Relaxed structures: GeSSe

In GeSSe, a fraction x of the S atoms was replaced by Te. Every composition used one cell of 12 atoms with 4 of these sites, and the atoms and the lattice relaxed.

GeSSe (P21/c), relaxed in rev-vdW-DF2 (VASP):
{"group": "P2_1/c", "cell": {"a": 6.182, "b": 8.364, "c": 6.025, "beta": 100.26}, "sites": [["Ge", "4e", 0.1301, 0.1387, 0.1338], ["S", "4e", 0.2585, 0.1335, 0.507], ["Se", "4e", 0.2574, 0.6109, 0.5063]]}
